Relaxed crystal structures

AgCuSnTe3 (P21/m), relaxed in r2SCAN+rVV10:
{"group": "P2_1/m", "cell": {"a": 8.3, "b": 4.295, "c": 8.791, "beta": 85.86}, "sites": [["Ag", "2e", 0.1413, 0.25, 0.3345], ["Cu", "2e", 0.5786, 0.25, 0.9912], ["Sn", "2e", 0.6427, 0.25, 0.3208], ["Te", "2e", 0.0969, 0.25, 0.6611], ["Te", "2e", 0.2484, 0.25, 1.0138], ["Te", "2e", 0.6167, 0.25, 0.6632]]}

Zr5CuSb3 (P63/mcm), relaxed in r2SCAN+rVV10:
{"group": "P6_3/mcm", "cell": {"a": 8.586, "c": 5.8}, "sites": [["Zr", "4d", "1/3", "2/3", 0], ["Zr", "6g", 0.2628, 0, 0.25], ["Cu", "2b", 0, 0, 0], ["Sb", "6g", 0.6145, 0, 0.25]]}

Zr2CuSb3 (P-4m2), relaxed in r2SCAN+rVV10:
{"group": "P-4m2", "cell": {"a": 3.911, "c": 8.601}, "sites": [["Zr", "2g", 0, 0.5, 0.2632], ["Cu", "1a", 0, 0, 0], ["Sb", "1b", 0.5, 0.5, 0], ["Sb", "2g", 0, 0.5, 0.6227]]}

Ti5CuSb3 (P63/mcm), relaxed in r2SCAN+rVV10:
{"group": "P6_3/mcm", "cell": {"a": 8.12, "c": 5.457}, "sites": [["Ti", "4d", "1/3", "2/3", 0], ["Ti", "6g", 0.2672, 0, 0.25], ["Cu", "2b", 0, 0, 0], ["Sb", "6g", 0.617, 0, 0.25]]}

CuZnZrTe3 (C2/m), relaxed in r2SCAN+rVV10:
{"group": "C2/m", "cell": {"a": 20.454, "b": 4.023, "c": 7.934, "beta": 100.07}, "sites": [["Cu", "4i", 0.0513, 0, 0.1365], ["Zn", "4i", 0.2794, 0, 0.579], ["Zr", "4i", 0.3539, 0, 0.9579], ["Te", "4i", 0.0751, 0, 0.8253], ["Te", "4i", 0.2501, 0, 0.1856], ["Te", "4i", 0.4115, 0, 0.6605]]}
